Relaxed crystal structures

Li2Fe2Mo3O12 (Pbcn), relaxed in r2SCAN+U:
{"group": "Pbcn", "cell": {"a": 12.912, "b": 9.511, "c": 9.355}, "sites": [["Li", "8d", 0.1894, 0.2235, 0.2358], ["Fe", "8d", 0.1238, 0.253, 0.5372], ["Mo", "4c", 0, 0.4646, 0.25], ["Mo", "8d", 0.1428, 0.0947, 0.8997], ["O", "8d", 0.0134, 0.1366, 0.9298], ["O", "8d", 0.0636, 0.4288, 0.6243], ["O", "8d", 0.0936, 0.3542, 0.3323], ["O", "8d", 0.1639, 0.0915, 0.3948], ["O", "8d", 0.1809, 0.17, 0.7349], ["O", "8d", 0.2174, 0.1694, 0.0398]]}

BaFeO4 (Pnma), relaxed in r2SCAN:
{"group": "Pnma", "cell": {"a": 9.103, "b": 5.467, "c": 7.317}, "sites": [["Ba", "4c", 0.1822, 0.25, 0.1563], ["Fe", "4c", 0.0625, 0.25, 0.6929], ["O", "4c", 0.8972, 0.25, 0.61], ["O", "4c", 0.1927, 0.25, 0.5396], ["O", "8d", 0.0843, 0.0081, 0.8239]]}

LiSm2FeO6 (P21/c), relaxed in r2SCAN+U:
{"group": "P2_1/n", "cell": {"a": 5.289, "b": 5.517, "c": 7.507, "beta": 89.8}, "sites": [["Sm", "4e", 0.9867, 0.062, 0.2489], ["Li", "2c", 0, 0.5, 0], ["Fe", "2b", 0.5, 0, 0], ["O", "4e", 0.0812, 0.4801, 0.2611], ["O", "4e", 0.6888, 0.2799, 0.0445], ["O", "4e", 0.2174, 0.1903, 0.9588]]}

Li3FeO4 (I-43m), relaxed in r2SCAN+U:
{"group": "I-43m", "cell": {"a": 8.064}, "sites": [["Fe", "8c", 0.133, 0.133, 0.133], ["Li", "24g", 0.3728, 0.3728, 0.1204], ["O", "8c", 0.8878, 0.8878, 0.8878], ["O", "24g", 0.1232, 0.1232, 0.3508]]}

Ca2FeGaO6 (P21/c), relaxed in r2SCAN+U:
{"group": "P2_1/n", "cell": {"a": 5.289, "b": 5.338, "c": 7.484, "beta": 90.1}, "sites": [["Ca", "4e", 0.9916, 0.0421, 0.2499], ["Ga", "2c", 0, 0.5, 0], ["Fe", "2b", 0.5, 0, 0], ["O", "4e", 0.0733, 0.4852, 0.2565], ["O", "4e", 0.703, 0.2825, 0.0385], ["O", "4e", 0.2172, 0.2056, 0.9619]]}

Ca2FeAlO6 (P21/c), relaxed in r2SCAN+U:
{"group": "P2_1/n", "cell": {"a": 5.234, "b": 5.239, "c": 7.389, "beta": 90.06}, "sites": [["Ca", "4e", 0.9945, 0.0312, 0.25], ["Al", "2c", 0, 0.5, 0], ["Fe", "2b", 0.5, 0, 0], ["O", "4e", 0.0625, 0.4912, 0.2524], ["O", "4e", 0.7141, 0.2806, 0.0322], ["O", "4e", 0.2199, 0.2157, 0.9672]]}

LiLa2FeO6 (I-42m), relaxed in r2SCAN+U:
{"group": "I-42m", "cell": {"a": 4.123, "c": 16.954}, "sites": [["Fe", "2a", 0, 0, 0], ["Li", "2b", 0, 0, 0.5], ["La", "4e", 0, 0, 0.3216], ["O", "4d", 0, 0.5, 0.25], ["O", "8i", 0.2239, 0.2239, 0.0662]]}

LiLa2FeO6 (Pmna), relaxed in r2SCAN+U:
{"group": "Pmna", "cell": {"a": 5.258, "b": 7.84, "c": 5.582}, "sites": [["Li", "2a", 0, 0, 0], ["La", "4h", 0, 0.2253, 0.4963], ["Fe", "2d", 0, 0.5, 0], ["O", "4g", 0.25, 0.0239, 0.25], ["O", "4g", 0.25, 0.4509, 0.25], ["O", "4h", 0, 0.2739, 0.9298]]}
